Relaxed structures: P4/mmm FePt(100) on Fm-3m Cu(100)

4 cells of FePt(100) on 6 of Cu(100), with [001] along [001]; the film is strained by −1.8% and −3.8% in the plane and +3.1% along its normal. The learned potential PET-MAD placed the film on the substrate, for up to three pairs of terminations. DFT then relaxed up to 6 Å on each side of the interface, with the rest of the substrate held and the rest of the film rigid, and the same atoms of each slab alone.

The interface (42 Cu, 20 Fe and 20 Pt atoms), relaxed in r2SCAN+rVV10:
82
Lattice="2.5239 2.5239 0 -7.5718 7.5718 0 0 0 38.4" pbc="T T F"
Cu 0 2.523 6.567
Cu 2.524 2.523 6.567
Cu -2.524 5.047 6.567
Cu 0 5.047 6.567
Cu -5.048 7.57 6.567
Cu -2.524 7.571 6.567
Cu 1.261 1.261 8.285
Cu -1.263 3.784 8.285
Cu 1.261 3.784 8.285
Cu -3.787 6.308 8.285
Cu -1.263 6.308 8.285
Cu -3.787 8.832 8.285
Cu 0.001 0.001 10.062
Cu -2.523 2.525 10.062
Cu 0.001 2.525 10.062
Cu -5.047 5.049 10.062
Cu -2.523 5.049 10.062
Cu -5.047 7.573 10.062
Cu -1.262 1.262 11.816
Cu 1.262 1.262 11.816
Cu -3.786 3.786 11.816
Cu -1.262 3.786 11.816
Cu -6.31 6.31 11.816
Cu -3.786 6.31 11.816
Cu -0.003 0.003 13.584
Cu -2.523 2.523 13.571
Cu 0.004 2.52 13.582
Cu -5.047 5.047 13.573
Cu -2.524 5.049 13.566
Cu -5.052 7.576 13.591
Cu -3.792 3.792 15.348
Cu -1.272 3.796 15.313
Cu -6.312 6.313 15.319
Cu -3.757 6.282 15.344
Cu -1.256 1.256 15.352
Cu 1.241 1.283 15.39
Cu -5.025 7.549 16.898
Cu -0.051 2.575 17.005
Cu -2.501 5.026 17.028
Cu -2.529 2.53 17.188
Cu -5.066 5.066 17.342
Cu -7.542 7.542 17.484
Pt -1.376 3.902 19.084
Pt -3.303 5.829 19.204
Pt 0.527 2 19.267
Pt -5.184 7.712 19.261
Fe -1.72 1.723 20.5
Fe -3.584 3.586 20.476
Fe -5.486 5.489 20.532
Fe -7.379 7.383 20.555
Pt 0.502 2.025 22.039
Pt -1.389 3.916 21.969
Pt -3.279 5.806 22.008
Pt -5.173 7.7 22.047
Fe -1.711 1.714 23.409
Fe -3.594 3.597 23.401
Fe -5.482 5.486 23.419
Fe -7.386 7.389 23.426
Pt 0.504 2.023 24.813
Pt -1.389 3.916 24.813
Pt -3.282 5.809 24.813
Pt -5.175 7.702 24.813
Fe -1.704 1.707 26.218
Fe -3.597 3.6 26.218
Fe -5.49 5.493 26.218
Fe -7.383 7.386 26.218
Pt 0.504 2.023 27.624
Pt -1.389 3.916 27.624
Pt -3.282 5.809 27.624
Pt -5.175 7.702 27.624
Fe -1.704 1.707 29.03
Fe -3.597 3.6 29.03
Fe -5.49 5.493 29.03
Fe -7.383 7.386 29.03
Pt 0.504 2.023 30.435
Pt -1.389 3.916 30.435
Pt -3.282 5.809 30.435
Pt -5.175 7.702 30.435
Fe -1.704 1.707 31.841
Fe -3.597 3.6 31.841
Fe -5.49 5.493 31.841
Fe -7.383 7.386 31.841

The strained slab of P4/mmm FePt(100) alone (20 Fe and 20 Pt atoms), relaxed in r2SCAN+rVV10:
40
Lattice="2.5239 2.5239 0 -7.5718 7.5718 0 0 0 25.92" pbc="T T F"
Pt 0.495 2.034 6.686
Pt -1.398 3.927 6.686
Pt -3.291 5.82 6.686
Pt -5.184 7.713 6.686
Fe -1.713 1.718 7.976
Fe -3.606 3.611 7.976
Fe -5.499 5.504 7.976
Fe -7.392 7.397 7.976
Pt 0.496 2.034 9.467
Pt -1.397 3.927 9.467
Pt -3.29 5.819 9.467
Pt -5.183 7.713 9.467
Fe -1.713 1.718 10.871
Fe -3.606 3.611 10.871
Fe -5.499 5.504 10.871
Fe -7.392 7.397 10.871
Pt 0.496 2.034 12.257
Pt -1.397 3.927 12.257
Pt -3.29 5.819 12.257
Pt -5.183 7.712 12.257
Fe -1.713 1.718 13.663
Fe -3.606 3.611 13.663
Fe -5.499 5.504 13.663
Fe -7.392 7.397 13.663
Pt 0.496 2.034 15.069
Pt -1.397 3.927 15.069
Pt -3.29 5.819 15.069
Pt -5.183 7.712 15.069
Fe -1.713 1.718 16.474
Fe -3.606 3.611 16.474
Fe -5.499 5.504 16.474
Fe -7.392 7.397 16.474
Pt 0.496 2.034 17.88
Pt -1.397 3.927 17.88
Pt -3.29 5.819 17.88
Pt -5.183 7.712 17.88
Fe -1.713 1.718 19.285
Fe -3.606 3.611 19.285
Fe -5.499 5.504 19.285
Fe -7.392 7.397 19.285

The interface (42 Cu, 20 Fe and 20 Pt atoms), relaxed in r2SCAN+rVV10:
82
Lattice="2.5239 2.5239 0 -7.5718 7.5718 0 0 0 38.4" pbc="T T F"
Cu 0 2.523 6.616
Cu 2.524 2.523 6.616
Cu -2.524 5.047 6.616
Cu 0 5.047 6.616
Cu -5.048 7.57 6.616
Cu -2.524 7.571 6.616
Cu 1.261 1.261 8.334
Cu -1.263 3.784 8.334
Cu 1.261 3.784 8.334
Cu -3.787 6.308 8.334
Cu -1.263 6.308 8.334
Cu -3.787 8.832 8.334
Cu 0.001 0.001 10.112
Cu -2.523 2.525 10.112
Cu 0.001 2.525 10.112
Cu -5.047 5.049 10.112
Cu -2.523 5.049 10.112
Cu -5.047 7.573 10.112
Cu -1.262 1.262 11.866
Cu 1.262 1.262 11.866
Cu -3.786 3.786 11.866
Cu -1.262 3.786 11.866
Cu -6.31 6.31 11.866
Cu -3.786 6.31 11.866
Cu 0.001 0 13.637
Cu -2.518 2.519 13.629
Cu -0.001 2.526 13.634
Cu -2.524 5.048 13.627
Cu -5.053 5.053 13.629
Cu -5.046 7.571 13.635
Cu -1.28 1.281 15.433
Cu 1.263 1.262 15.377
Cu -3.785 3.786 15.375
Cu -1.249 3.774 15.409
Cu -6.291 6.292 15.435
Cu -3.798 6.323 15.408
Cu 0 0.002 16.963
Cu -2.547 2.549 17.083
Cu -5.021 5.022 17.082
Cu -2.523 5.048 17.227
Cu 0.072 2.454 17.544
Cu -5.116 7.642 17.546
Fe -3.778 3.782 19.043
Fe -1.919 1.922 19.244
Fe -5.637 5.641 19.247
Fe -7.563 7.567 19.25
Pt 0.318 2.211 20.463
Pt -1.581 4.109 20.509
Pt -3.449 5.977 20.508
Pt -5.348 7.877 20.466
Fe -1.89 1.894 21.914
Fe -3.778 3.783 21.947
Fe -5.661 5.666 21.913
Fe -7.564 7.569 21.904
Pt 0.326 2.203 23.294
Pt -1.567 4.096 23.314
Pt -3.462 5.991 23.315
Pt -5.355 7.884 23.293
Fe -1.884 1.888 24.68
Fe -3.777 3.781 24.68
Fe -5.67 5.674 24.68
Fe -7.563 7.567 24.68
Pt 0.325 2.204 26.086
Pt -1.568 4.097 26.086
Pt -3.461 5.99 26.086
Pt -5.354 7.883 26.086
Fe -1.884 1.888 27.492
Fe -3.777 3.781 27.492
Fe -5.67 5.674 27.492
Fe -7.563 7.567 27.492
Pt 0.325 2.204 28.898
Pt -1.568 4.097 28.898
Pt -3.461 5.99 28.898
Pt -5.354 7.883 28.898
Fe -1.884 1.888 30.303
Fe -3.777 3.781 30.303
Fe -5.67 5.674 30.303
Fe -7.563 7.567 30.303
Pt 0.325 2.204 31.709
Pt -1.568 4.097 31.709
Pt -3.461 5.99 31.709
Pt -5.354 7.883 31.709

The strained slab of P4/mmm FePt(100) alone (20 Fe and 20 Pt atoms), relaxed in r2SCAN+rVV10:
40
Lattice="2.5239 2.5239 0 -7.5718 7.5718 0 0 0 25.92" pbc="T T F"
Fe -1.883 1.888 6.857
Fe -3.776 3.781 6.857
Fe -5.669 5.674 6.857
Fe -7.562 7.567 6.857
Pt 0.325 2.204 8.027
Pt -1.568 4.097 8.027
Pt -3.461 5.989 8.027
Pt -5.354 7.883 8.027
Fe -1.883 1.888 9.429
Fe -3.776 3.781 9.429
Fe -5.669 5.674 9.429
Fe -7.562 7.567 9.429
Pt 0.326 2.204 10.865
Pt -1.567 4.096 10.865
Pt -3.46 5.989 10.865
Pt -5.353 7.882 10.865
Fe -1.883 1.888 12.257
Fe -3.776 3.781 12.257
Fe -5.669 5.674 12.257
Fe -7.562 7.567 12.257
Pt 0.326 2.203 13.663
Pt -1.567 4.096 13.663
Pt -3.46 5.989 13.663
Pt -5.353 7.882 13.663
Fe -1.883 1.888 15.069
Fe -3.776 3.781 15.069
Fe -5.669 5.674 15.069
Fe -7.562 7.567 15.069
Pt 0.326 2.203 16.474
Pt -1.567 4.096 16.474
Pt -3.46 5.989 16.474
Pt -5.353 7.882 16.474
Fe -1.883 1.888 17.88
Fe -3.776 3.781 17.88
Fe -5.669 5.674 17.88
Fe -7.562 7.567 17.88
Pt 0.326 2.203 19.285
Pt -1.567 4.096 19.285
Pt -3.46 5.989 19.285
Pt -5.353 7.882 19.285
